Relaxed point defects in Rb2SnP2 (Ibam)

Each is one defect in a periodic cell, named by the atoms that it adds and removes. Nearby atoms may have rearranged, and its site needn't be the most stable one. Unless it was free, the lattice is the bulk crystal's, which may come from another functional.

P in place of one Rb atom (P21Rb19Sn10, charge +1, atomic moments summing to 0.5 μB), loosely relaxed in r2SCAN:
50
Lattice="3.6838 -6.8878 10.1234 3.6838 6.8878 10.1234 -11.0514 -6.8878 3.3745" pbc="T T T"
Sn -0.02 -0.101 1.695
Rb -2.602 -2.075 3.379
Rb -6.189 -4.912 3.463
Sn 0.004 -0.054 5.047
P -4.978 -5.543 6.626
Rb -8.509 -4.981 6.612
P 1.271 1.506 6.625
P -9.786 -8.387 6.759
Rb -1.046 -4.85 6.811
Rb -4.752 -2.081 6.857
P -1.221 -1.357 6.882
Sn -3.737 -6.806 8.435
Sn 0.094 0.186 8.365
P -5.153 -8.28 9.901
Rb -6.341 -4.774 9.97
Rb -8.47 -8.918 10.103
Rb 1.515 -4.585 10.132
P 1.79 -1.072 10.091
Rb 2.426 2.334 10.129
P 2.243 5.636 10.068
Rb -2.466 -1.91 10.171
P -5.855 -1.255 10.15
P -1.127 1.383 10.207
P -2.716 -5.43 10.337
Sn -3.988 -7.134 11.776
Sn 0.237 0.106 11.91
P -7.129 -8.025 13.162
Rb 2.883 -2.113 13.27
P -2.476 -8.34 13.404
Rb -1.122 -5.081 13.401
P -1.016 -1.488 13.421
P 2.329 -5.62 13.505
Rb -4.725 -2.102 13.485
P -5.973 -12.545 13.58
P -5.765 -6.313 13.564
P 1.506 1.391 13.621
Rb 4.902 1.933 13.571
Sn -3.865 -7.306 15.221
Sn 0.154 -0.072 15.211
P -2.557 -5.584 16.585
Rb 1.054 -4.791 16.756
Rb -2.52 -2.078 16.86
Rb 4.814 -1.928 16.875
P 1.412 -1.307 17.007
P -4.816 -8.538 17.152
Sn -3.557 -6.858 18.571
P -4.886 -5.489 20.242
Rb 2.493 -1.939 20.228
Rb -1.14 -4.677 20.617
Sn -3.622 -6.891 21.942

P in place of one Rb atom (P21Rb19Sn10, charge -1, atomic moments summing to 0.4 μB), relaxed in r2SCAN:
50
Lattice="3.6838 -6.8878 10.1234 3.6838 6.8878 10.1234 -11.0514 -6.8878 3.3745" pbc="T T T"
Sn -0.057 -0.146 1.793
Rb -6.322 -4.637 3.408
Rb -2.578 -2.092 3.481
Sn 0.002 -0.022 5.115
Rb -8.615 -4.785 6.625
P -4.92 -5.399 6.705
Rb -4.91 -1.953 6.723
P -1.521 -1.245 6.719
P -9.782 -8.355 6.84
Rb -1.09 -4.714 6.784
P 1.32 1.307 6.812
Sn -3.59 -6.775 8.387
Sn -0.184 0.042 8.44
P -4.87 -8.228 9.991
Rb -6.24 -4.883 10.044
P -6.06 -1.404 10.045
P -2.313 -5.462 10.145
Rb 1.267 -4.882 10.144
Rb -2.632 -2.027 10.115
P 0.918 -1.455 10.124
P -1.446 1.483 10.118
Rb 2.502 1.871 10.106
P 2.426 5.379 10.135
Rb -8.072 -8.867 10.909
Sn -3.688 -6.903 11.784
Sn -0.191 0.052 11.814
Rb 2.934 -1.967 12.714
P -5.057 -5.537 13.432
Rb -1.142 -4.72 13.441
P 1.336 1.326 13.394
P -6.046 -12.579 13.503
P -6.196 -10.516 13.511
P -2.224 -8.091 13.481
P 2.42 -5.496 13.502
Rb -4.877 -2.116 13.541
Rb 4.821 2.005 13.509
P -1.52 -1.213 13.559
Sn -3.727 -6.873 15.122
Sn 0.025 0.038 15.143
Rb 4.741 -2.075 16.6
P -2.458 -5.375 16.803
Rb 1.04 -4.737 16.822
P 1.389 -1.263 16.819
P -4.896 -8.243 16.903
P 6.068 1.38 16.906
Rb -2.598 -1.875 16.978
Sn -3.644 -6.798 18.524
Rb 2.58 -1.961 20.198
Rb -1.255 -4.741 20.38
Sn -3.752 -7.043 21.849

Rb in place of one P atom (P19Rb21Sn10, charge +2), relaxed in r2SCAN:
50
Lattice="3.6838 -6.8878 10.1234 3.6838 6.8878 10.1234 -11.0514 -6.8878 3.3745" pbc="T T T"
Sn 0.029 -0.034 1.452
Rb -2.49 -2.197 3.246
Sn 0.014 0.049 4.84
P -9.585 -8.12 6.533
P -1.281 -1.399 6.483
P -4.842 -5.528 6.641
P 1.201 1.457 6.6
Rb -4.763 -2.064 6.698
Rb -1.088 -4.88 6.759
Rb -8.293 -4.833 6.83
Sn -0.029 -0.068 8.256
Sn -3.715 -6.907 8.452
P 1.218 -1.618 9.838
Rb -8.533 -8.782 9.894
Rb 2.333 2.139 9.889
Rb -2.504 -2.134 10.048
P -5.105 -8.331 10.052
Rb 0.865 -5.038 10.118
P -1.205 1.237 10.095
P 2.24 5.459 10.054
Rb -6.214 -4.835 10.172
P -2.543 -5.591 10.257
P -5.914 -1.338 10.268
Rb 3.794 -0.644 11.572
Sn 0.112 -0.257 11.704
Sn -3.875 -7.058 11.872
Rb -6.295 -10.096 12.676
P 2.308 -5.621 13.222
P 1.515 1.11 13.375
Rb -2.208 1.874 13.414
P -2.668 -8.551 13.545
Rb -1.247 -5.062 13.464
Rb -4.696 -2.203 13.476
P -1.154 -1.56 13.484
P -5.026 -5.582 13.599
Rb 2.549 -2.478 14.116
Sn 0.146 -0.123 15.156
Sn -3.736 -7.022 15.276
Rb 1.139 -4.943 16.733
Rb -2.434 -2.084 16.785
P -2.336 -5.588 16.852
Rb -6.022 -4.661 17.038
Rb 4.878 -1.916 16.983
P 1.353 -1.428 16.981
P -4.95 -8.262 17.152
Sn -3.551 -6.84 18.705
Rb -0.868 -4.911 19.868
Rb 2.426 -2.109 20.264
P -4.688 -5.327 20.447
Sn -3.581 -6.923 22.087

Rb in place of one P atom (P19Rb21Sn10, charge +4), relaxed in r2SCAN:
50
Lattice="3.6838 -6.8878 10.1234 3.6838 6.8878 10.1234 -11.0514 -6.8878 3.3745" pbc="T T T"
Sn -0.228 -0.336 1.828
Rb -2.864 -2.332 3.654
Sn 0.041 0.03 5.005
P -9.48 -8.026 6.596
P -4.804 -5.468 6.646
P -1.188 -1.478 6.578
Rb -1.053 -4.94 6.739
P 1.253 1.447 6.67
Rb -4.749 -2.047 6.799
Rb -8.193 -4.795 6.945
Sn 0.022 -0.088 8.337
Sn -3.671 -6.892 8.414
P 1.291 -1.582 9.939
Rb 2.332 2.154 9.932
Rb -8.472 -8.78 9.98
P -5.073 -8.304 10.002
P 2.469 5.518 9.97
Rb 0.927 -5.013 10.08
Rb -2.409 -2.183 10.07
P -5.834 -1.339 10.095
P -1.214 1.254 10.083
P -2.447 -5.622 10.219
Rb -6.175 -4.874 10.206
Rb 3.787 -0.54 11.739
Sn 0.095 -0.185 11.73
Sn -3.816 -7.057 11.813
Rb -6.167 -9.777 12.748
P 2.089 -5.863 13.397
Rb -1.348 -4.98 13.426
P 1.49 1.184 13.383
Rb -2.309 1.841 13.422
P -2.678 -8.585 13.502
P -5.048 -5.622 13.533
Rb -4.707 -2.233 13.453
P -1.201 -1.491 13.474
Rb 2.163 -2.595 13.879
Sn 0.129 -0.066 15.146
Sn -3.716 -7.024 15.191
P -2.298 -5.532 16.727
Rb 4.707 -1.979 16.724
Rb -2.358 -2.066 16.764
Rb 1.165 -4.968 16.865
Rb -6.017 -4.579 16.938
P 1.325 -1.447 16.912
P -4.88 -8.265 17.105
Sn -3.494 -6.766 18.527
Rb -0.853 -4.821 19.851
Rb 2.487 -2.099 20.232
P -4.681 -5.328 20.353
Sn -3.669 -7.084 21.701

Rb in place of one P atom (P19Rb21Sn10, charge +1, atomic moments summing to 0.5 μB), relaxed in r2SCAN:
50
Lattice="3.6838 -6.8878 10.1234 3.6838 6.8878 10.1234 -11.0514 -6.8878 3.3745" pbc="T T T"
Sn 0.135 0.255 1.589
Rb -2.386 -2.184 3.215
Sn -0.041 0.013 4.955
P -1.304 -1.433 6.628
P -9.652 -8.134 6.671
P -4.852 -5.557 6.653
Rb -4.77 -2.072 6.674
P 1.186 1.445 6.691
Rb -1.074 -4.907 6.751
Rb -8.285 -4.877 6.959
Sn -0.042 -0.068 8.343
Sn -3.694 -6.951 8.424
P 1.176 -1.643 9.924
Rb 2.276 2.277 9.907
Rb -8.55 -8.819 9.973
P -5.082 -8.375 10.021
Rb 0.947 -5.078 10.119
Rb -2.534 -2.154 10.07
P -5.979 -1.451 10.056
P 2.549 5.619 10.069
P -2.486 -5.632 10.2
Rb -6.198 -4.888 10.175
P -1.213 1.277 10.154
Rb 3.767 -0.527 11.513
Sn -3.834 -7.079 11.811
Sn 0.074 -0.243 11.75
Rb -6.159 -10.084 12.777
P 2.112 -5.717 13.439
Rb -1.297 -5.013 13.444
P 1.496 1.114 13.401
P -2.621 -8.558 13.474
P -5.007 -5.578 13.498
Rb -4.883 -2.156 13.526
P -1.221 -1.536 13.508
Rb -2.309 1.845 13.457
Rb 2.567 -2.499 14.036
Sn -3.744 -7.046 15.179
Sn 0.132 -0.14 15.162
Rb 1.114 -4.949 16.739
P -2.372 -5.603 16.757
Rb -2.499 -2.087 16.791
P 1.384 -1.45 16.95
P -4.989 -8.312 17.001
Rb -5.999 -4.663 17.029
Rb 4.968 -1.88 17.008
Sn -3.602 -6.889 18.58
Rb -0.897 -4.981 19.808
Rb 2.532 -2.081 20.249
P -4.787 -5.391 20.267
Sn -3.374 -6.783 21.947

Rb in place of one P atom (P19Rb21Sn10, charge +3, atomic moments summing to 0.5 μB), relaxed in r2SCAN:
50
Lattice="3.6838 -6.8878 10.1234 3.6838 6.8878 10.1234 -11.0514 -6.8878 3.3745" pbc="T T T"
Sn -0.25 -0.368 1.736
Rb -2.835 -2.283 3.586
Sn 0.036 0.015 4.949
P -9.528 -8.086 6.563
P -4.841 -5.504 6.644
P -1.215 -1.461 6.551
P 1.24 1.442 6.633
Rb -1.058 -4.931 6.722
Rb -4.77 -2.061 6.843
Rb -8.261 -4.832 6.893
Sn 0.015 -0.085 8.305
Sn -3.679 -6.904 8.416
P 1.277 -1.58 9.915
Rb 2.332 2.174 9.908
P 2.406 5.518 9.902
Rb -8.474 -8.805 9.974
P -5.062 -8.326 10.015
Rb 0.93 -5.013 10.056
Rb -2.455 -2.154 10.067
P -1.207 1.258 10.069
P -2.469 -5.608 10.215
Rb -6.174 -4.857 10.189
P -5.899 -1.338 10.157
Rb 3.784 -0.512 11.692
Sn 0.094 -0.193 11.716
Sn -3.818 -7.054 11.823
Rb -6.129 -9.873 12.775
P 2.153 -5.801 13.339
Rb -4.74 -2.216 13.42
P 1.471 1.192 13.377
Rb -2.34 1.822 13.411
P -2.66 -8.576 13.505
P -5.021 -5.611 13.546
Rb -1.319 -5 13.451
P -1.192 -1.513 13.466
Rb 2.308 -2.553 13.944
Sn 0.123 -0.078 15.138
Sn -3.72 -7.041 15.221
P -2.322 -5.58 16.782
Rb 1.164 -4.954 16.826
Rb -2.381 -2.093 16.764
Rb 4.862 -1.903 16.862
P 1.353 -1.427 16.913
Rb -5.99 -4.622 17.013
P -4.913 -8.3 17.095
Sn -3.545 -6.821 18.609
Rb -0.868 -4.872 19.843
Rb 2.488 -2.096 20.222
P -4.766 -5.363 20.328
Sn -3.45 -6.797 21.938

Sn in place of one Rb atom (P20Rb19Sn11, charge +1), relaxed in r2SCAN:
50
Lattice="3.6838 -6.8878 10.1234 3.6838 6.8878 10.1234 -11.0514 -6.8878 3.3745" pbc="T T T"
Sn 0.037 0.151 1.673
Rb -6.142 -5.055 3.433
Rb -2.443 -2.079 3.353
Sn 0.04 0.027 5.045
P -9.706 -8.161 6.667
Rb -1.142 -4.885 6.748
P -1.305 -1.368 6.687
P -4.941 -5.635 6.816
Rb -8.437 -4.814 6.766
Rb -4.814 -2.091 6.761
P 1.287 1.409 6.764
Rb 2.531 -1.988 7.017
Sn -0.066 0.035 8.43
Sn -3.659 -7.028 8.473
Rb -6.268 -4.813 10.065
Rb 1.112 -4.831 10.118
Rb -2.509 -2.085 10.126
P 1.179 -1.416 10.085
P -5.977 -1.3 10.127
Rb 2.602 1.904 10.113
P 2.523 5.656 10.066
P -2.397 -5.623 10.185
P -1.303 1.409 10.17
P -5.186 -8.309 10.279
Sn -3.831 -6.828 11.836
Sn -0.015 -0.039 11.823
Sn -5.575 -9.373 12.957
Rb 2.74 -2.039 13.04
P -5.903 -12.2 13.399
P -2.938 -8.615 13.462
P 2.34 -5.492 13.487
Rb -1.21 -4.863 13.53
Rb -4.852 -1.967 13.466
P -1.294 -1.454 13.524
P 1.318 1.301 13.544
P -4.968 -5.406 13.555
Rb 4.823 2.1 13.57
Sn -3.866 -6.964 15.219
Sn 0.061 -0.144 15.217
P -2.328 -5.635 16.74
Rb 1.167 -4.856 16.71
Rb -2.626 -2.11 16.898
Rb 4.841 -1.988 16.852
P -5.033 -8.285 16.988
P 1.367 -1.472 16.951
Sn -3.628 -6.876 18.54
Rb -0.998 -4.879 19.989
P -4.929 -5.414 20.16
Rb 2.642 -2.051 20.268
Sn -3.61 -6.731 21.85

P in place of one Sn atom (P49Rb48Sn23, charge +1), relaxed in r2SCAN:
120
Lattice="11.0514 -6.8878 -10.1234 -11.0514 -6.8878 -10.1234 7.3676 13.7756 -6.7489" pbc="T T T"
P 7.368 -0.002 -25.308
P 6.251 1.294 -23.913
Rb 4.815 -2.048 -23.617
Rb 9.925 2.043 -23.615
Sn 7.367 0 -22.02
Sn 3.677 -6.896 -21.932
P 6.067 -1.373 -20.353
P 8.67 1.37 -20.353
Rb 1.133 -8.921 -20.222
P 2.369 -5.521 -20.244
Rb 6.22 -4.875 -20.244
Rb 2.532 -2.047 -20.248
P 1.325 1.368 -20.245
Rb 4.8 2.037 -20.194
Rb 12.199 2.044 -20.249
P 1.12 -12.484 -19.954
Sn 3.679 -6.895 -18.555
Sn 0.005 -0.004 -18.555
Sn 7.368 -0.001 -18.625
Rb -1.128 -8.918 -16.899
P 2.368 -8.264 -16.864
P -2.372 -5.521 -16.88
P 5.001 -5.519 -16.876
Rb 1.138 -4.857 -16.87
Rb 8.497 -4.856 -16.866
Rb -2.54 -2.037 -16.871
Rb 4.817 -2.037 -16.874
P 1.316 -1.372 -16.862
P 8.678 -1.37 -16.938
P -1.312 1.371 -16.867
P 6.062 1.372 -16.94
P 13.438 1.388 -16.867
Rb 2.544 2.032 -16.862
Rb 9.921 2.035 -16.872
Rb -1.13 4.843 -16.878
Rb 6.237 4.86 -16.874
P 2.359 5.518 -16.874
P 9.745 5.509 -16.869
Rb 13.604 4.863 -16.837
P 17.305 5.592 -16.582
Sn -3.684 -6.893 -15.194
Sn 3.685 -6.884 -15.183
Sn 0.001 -0.001 -15.174
Sn 7.368 0.002 -15.229
Sn 3.685 6.887 -15.189
Sn 11.053 6.887 -15.182
P -2.566 5.593 -13.789
Rb -6.222 -8.936 -13.499
Rb 1.137 -8.903 -13.5
P -2.376 -8.27 -13.505
P 5.006 -8.26 -13.496
P -5.004 -5.524 -13.501
P 2.38 -5.513 -13.49
Rb -1.137 -4.858 -13.503
Rb 6.216 -4.848 -13.49
Rb -4.818 -2.039 -13.498
Rb 2.538 -2.028 -13.492
Rb 9.913 -2.019 -13.505
P -1.311 -1.369 -13.479
P 6.062 -1.373 -13.537
P 13.416 -1.384 -13.494
P -6.055 1.365 -13.492
P 1.294 1.392 -13.479
P 8.676 1.374 -13.537
Rb -2.558 2.028 -13.514
Rb 4.822 2.029 -13.503
Rb 12.189 2.031 -13.491
Rb 1.132 4.868 -13.534
Rb 8.503 4.855 -13.495
P 4.99 5.511 -13.5
P 12.383 5.519 -13.5
P 2.359 8.252 -13.501
P 9.748 8.265 -13.492
Rb 6.236 8.913 -13.498
Rb 13.599 8.909 -13.525
P 9.751 -5.519 -13.393
Sn -3.686 -6.891 -11.814
Sn 3.69 -6.892 -11.806
Sn -0.003 0.005 -11.786
Sn 7.369 0.002 -11.837
Sn 3.681 6.885 -11.812
Sn 11.061 6.884 -11.81
P -2.375 -5.513 -10.127
P 5.013 -5.526 -10.118
Rb -6.228 -4.868 -10.097
Rb 1.138 -4.857 -10.125
Rb 8.494 -4.848 -10.128
Rb -2.545 -2.033 -10.119
Rb 4.818 -2.037 -10.136
P -6.074 -1.397 -10.121
P 1.304 -1.367 -10.087
P 8.683 -1.375 -10.147
P -1.313 1.378 -10.088
P 6.061 1.369 -10.141
Rb 2.553 2.035 -10.12
Rb 9.912 2.031 -10.129
Rb -1.113 4.847 -10.075
Rb 6.231 4.857 -10.124
P 2.362 5.52 -10.124
P 9.749 5.511 -10.125
P 4.993 8.268 -10.122
Rb 8.507 8.902 -10.124
Sn 7.371 -0.004 -8.452
Sn 0 0.003 -8.393
Sn 3.684 6.891 -8.436
Rb -4.828 -2.04 -6.755
P 6.07 -1.394 -6.761
Rb 4.838 2.031 -6.762
P 4.995 5.511 -6.751
Rb 2.549 -2.032 -6.749
P -1.309 -1.369 -6.686
P 1.309 1.373 -6.683
Rb 1.146 4.862 -6.744
Rb 6.238 8.911 -6.729
Sn 3.685 6.88 -5.058
Sn 0.002 -0.002 -4.998
Rb -2.569 -2.04 -3.424
Rb 2.572 2.04 -3.427
P 1.3 -1.373 -3.271
Sn 0.002 -0.001 -1.602

One Rb vacancy (P48Rb47Sn24, charge -1), relaxed in r2SCAN:
119
Lattice="11.0514 -6.8878 -10.1234 -11.0514 -6.8878 -10.1234 7.3676 13.7756 -6.7489" pbc="T T T"
Sn 7.359 -0.048 -25.304
Rb 9.85 2.058 -23.708
Rb 4.825 -2.066 -23.603
P 6.056 1.349 -23.615
Sn 3.639 -6.966 -21.918
Sn 7.369 -0.018 -21.929
Rb 4.851 2.039 -20.271
Rb 12.171 2.044 -20.279
P 2.39 -5.521 -20.249
Rb 6.187 -4.885 -20.241
Rb 2.556 -2.064 -20.244
P 6.049 -1.382 -20.239
P 1.316 1.351 -20.238
P 8.678 1.364 -20.244
Sn 3.639 -6.969 -18.583
Sn 0.007 -0.04 -18.561
Sn 7.362 -0.007 -18.552
Rb -0.932 -8.906 -17.317
P -2.377 -5.557 -16.905
P 4.984 -5.533 -16.907
Rb 1.163 -4.892 -16.89
Rb -2.546 -2.08 -16.88
Rb 4.826 -2.053 -16.87
P 1.312 -1.401 -16.861
P 8.677 -1.392 -16.88
P -1.311 1.343 -16.88
P 6.07 1.364 -16.85
P 13.431 1.38 -16.893
Rb 2.549 2.014 -16.881
Rb 9.91 2.011 -16.86
Rb -1.135 4.834 -16.872
Rb 13.604 4.845 -16.869
Rb 6.221 4.85 -16.892
P 2.353 5.517 -16.884
P 9.737 5.502 -16.867
P 17.087 5.463 -16.864
P 2.422 -8.292 -16.798
Rb 8.508 -4.862 -16.842
Sn -3.668 -6.932 -15.202
Sn 3.724 -6.879 -15.172
Sn -0.006 -0.024 -15.181
Sn 7.386 -0.044 -15.169
Sn 3.664 6.894 -15.202
Sn 11.058 6.866 -15.177
Rb 1.127 -8.921 -13.56
P 13.467 -1.404 -13.572
Rb -6.241 -8.918 -13.51
P -2.37 -8.273 -13.487
P 5.04 -8.251 -13.475
P -4.991 -5.525 -13.524
P 2.392 -5.514 -13.475
P 9.747 -5.525 -13.482
Rb -1.137 -4.881 -13.515
Rb 6.253 -4.838 -13.484
Rb -4.839 -2.049 -13.492
Rb 2.53 -2.047 -13.5
P -1.318 -1.395 -13.492
P 5.979 -1.361 -13.52
P -6.07 1.348 -13.478
P 8.67 1.337 -13.465
P 1.296 1.366 -13.498
Rb -2.571 1.999 -13.48
Rb 4.794 2.034 -13.527
Rb 12.207 2.001 -13.486
Rb 8.507 4.819 -13.495
Rb 1.12 4.856 -13.508
P -2.377 5.474 -13.482
P 4.986 5.516 -13.519
P 12.373 5.492 -13.494
P 9.738 8.229 -13.482
P 2.346 8.256 -13.511
Rb 6.223 8.913 -13.507
Rb 13.611 8.918 -13.495
Rb 10.123 -2.015 -13.047
Sn -3.697 -6.885 -11.823
Sn 3.701 -6.901 -11.8
Sn -0.008 -0.015 -11.806
Sn 7.269 0.001 -11.81
Sn 3.672 6.887 -11.829
Sn 11.064 6.855 -11.802
P 4.996 8.259 -10.152
P -9.778 -5.543 -10.109
P -2.374 -5.518 -10.131
P 5.009 -5.532 -10.101
Rb 1.14 -4.875 -10.121
Rb 8.563 -4.861 -10.106
Rb -6.292 -4.821 -10.126
Rb 4.79 -2.07 -10.12
Rb -2.543 -2.045 -10.12
P -5.987 -1.366 -10.13
P 1.298 -1.395 -10.118
P 8.491 -1.416 -10.126
P -1.312 1.367 -10.121
P 5.968 1.4 -10.122
Rb 9.955 1.88 -10.128
Rb 2.514 2.046 -10.112
Rb -1.148 4.843 -10.112
Rb 6.227 4.852 -10.137
P 2.356 5.521 -10.14
P 9.76 5.454 -10.124
Rb 8.511 8.89 -10.117
Sn 3.679 6.89 -8.456
Sn -0.01 -0.014 -8.428
Sn 7.271 -0.001 -8.437
Rb -4.827 -2.038 -6.764
P 5.022 5.526 -6.792
Rb 2.527 -2.048 -6.734
P -1.316 -1.387 -6.74
P 5.988 -1.373 -6.729
P 1.299 1.363 -6.743
Rb 4.779 2.039 -6.687
Rb 1.114 4.863 -6.683
Rb 6.241 8.903 -6.748
Sn 3.708 6.891 -5.083
Sn -0.001 -0.009 -5.048
Rb -2.548 -2.045 -3.374
P 1.306 -1.408 -3.374
Rb 2.497 2.058 -3.253
Sn -0.007 -0.041 -1.671

Sn in place of one P atom (P47Rb48Sn25, charge -1), relaxed in r2SCAN:
120
Lattice="11.0514 -6.8878 -10.1234 -11.0514 -6.8878 -10.1234 7.3676 13.7756 -6.7489" pbc="T T T"
Sn 7.354 0.046 -25.271
Rb 4.826 -2.028 -23.666
P 5.934 1.305 -23.509
Rb 9.899 2.02 -23.537
Sn 3.724 -6.83 -21.957
Sn 7.305 -0.037 -21.877
Rb 1.034 -8.558 -20.269
P 2.444 -5.405 -20.272
Rb 6.273 -4.795 -20.273
Rb 2.561 -1.97 -20.271
P 1.282 1.395 -20.272
P 8.664 1.354 -20.208
Rb 4.804 2.027 -20.227
Rb 12.175 2.013 -20.243
P 6.017 -1.382 -20.138
Sn 3.723 -6.826 -18.58
Sn -0.013 0.012 -18.582
Sn 7.361 -0.001 -18.507
Rb -1.142 -9.007 -16.934
P 2.381 -8.236 -16.929
P -2.364 -5.52 -16.87
Rb 8.497 -4.868 -16.896
Rb 1.134 -4.842 -16.882
Rb -2.553 -2.028 -16.887
Rb 4.812 -2.022 -16.857
P 1.306 -1.371 -16.907
P -1.318 1.386 -16.892
P 13.41 1.378 -16.893
Rb 2.538 2.03 -16.886
Rb 9.904 2.025 -16.865
Rb 6.228 4.838 -16.878
Rb -1.187 4.892 -16.872
Rb 13.614 4.874 -16.889
P 2.388 5.49 -16.877
P 9.72 5.5 -16.886
P 17.094 5.527 -16.872
P 4.996 -5.484 -16.846
P 8.686 -1.38 -16.826
P 6.055 1.376 -16.814
Sn -3.68 -6.896 -15.183
Sn 3.656 -6.886 -15.204
Sn -0.001 0.003 -15.217
Sn 3.683 6.868 -15.186
Sn 11.031 6.882 -15.204
Sn 7.375 -0.01 -15.145
P 9.603 -5.602 -13.61
Rb -6.308 -8.882 -13.484
Rb 1.122 -8.941 -13.524
P -2.37 -8.277 -13.503
P 4.95 -8.287 -13.521
P -4.985 -5.512 -13.501
P 2.335 -5.523 -13.509
Rb -1.149 -4.861 -13.502
Rb 6.196 -4.866 -13.515
Rb -4.834 -2.026 -13.522
Rb 2.534 -2.043 -13.515
P -1.307 -1.383 -13.537
P 6.038 -1.371 -13.469
P 13.435 -1.344 -13.494
P -6.037 1.403 -13.549
P 1.318 1.379 -13.541
P 8.693 1.363 -13.459
Rb -2.549 2.015 -13.522
Rb 4.801 2.032 -13.495
Rb 12.187 2.041 -13.522
Rb 8.496 4.848 -13.516
Rb 1.06 4.879 -13.511
P 4.999 5.501 -13.497
P 12.343 5.51 -13.518
P 2.374 8.25 -13.497
P 9.719 8.26 -13.522
Rb 6.216 8.919 -13.499
Rb 13.57 8.923 -13.501
Rb 9.897 -2.133 -13.431
P -2.474 5.443 -13.412
Sn 0.008 0.003 -11.855
Sn -3.682 -6.907 -11.815
Sn 3.655 -6.903 -11.832
Sn 7.345 0.013 -11.787
Sn 3.679 6.873 -11.815
Sn 11.034 6.891 -11.834
Rb -2.513 -2.032 -10.162
P 1.32 -1.377 -10.179
P -1.297 1.384 -10.179
P -2.362 -5.533 -10.125
P 4.963 -5.52 -10.149
Sn -9.601 -5.176 -10.129
Rb 1.131 -4.857 -10.136
Rb 8.492 -4.868 -10.133
Rb -6.019 -4.699 -10.123
Rb 4.812 -2.039 -10.115
P 8.624 -1.373 -10.102
P -5.959 -1.246 -10.144
P 6.026 1.398 -10.109
Rb 2.524 2.038 -10.133
Rb 9.899 2.065 -10.123
Rb -1.161 4.855 -10.114
Rb 6.22 4.856 -10.129
P 2.357 5.506 -10.129
P 9.723 5.521 -10.142
P 4.991 8.248 -10.13
Rb 8.483 8.905 -10.139
Sn -0.009 -0.009 -8.489
Sn 7.341 0.019 -8.423
Sn 3.674 6.883 -8.445
P -1.349 -1.406 -6.865
Rb -4.832 -2.024 -6.755
Rb 2.511 -2.041 -6.757
P 1.277 1.355 -6.785
P 4.988 5.513 -6.757
Rb 6.214 8.954 -6.767
P 6.031 -1.361 -6.741
Rb 4.792 2.029 -6.746
Rb 1.121 4.848 -6.738
Sn -0.074 -0.049 -5.121
Sn 3.68 6.902 -5.077
P 1.205 -1.452 -3.465
Rb 2.527 2.016 -3.467
Rb -2.553 -2.051 -3.344
Sn -0.017 0.038 -1.73
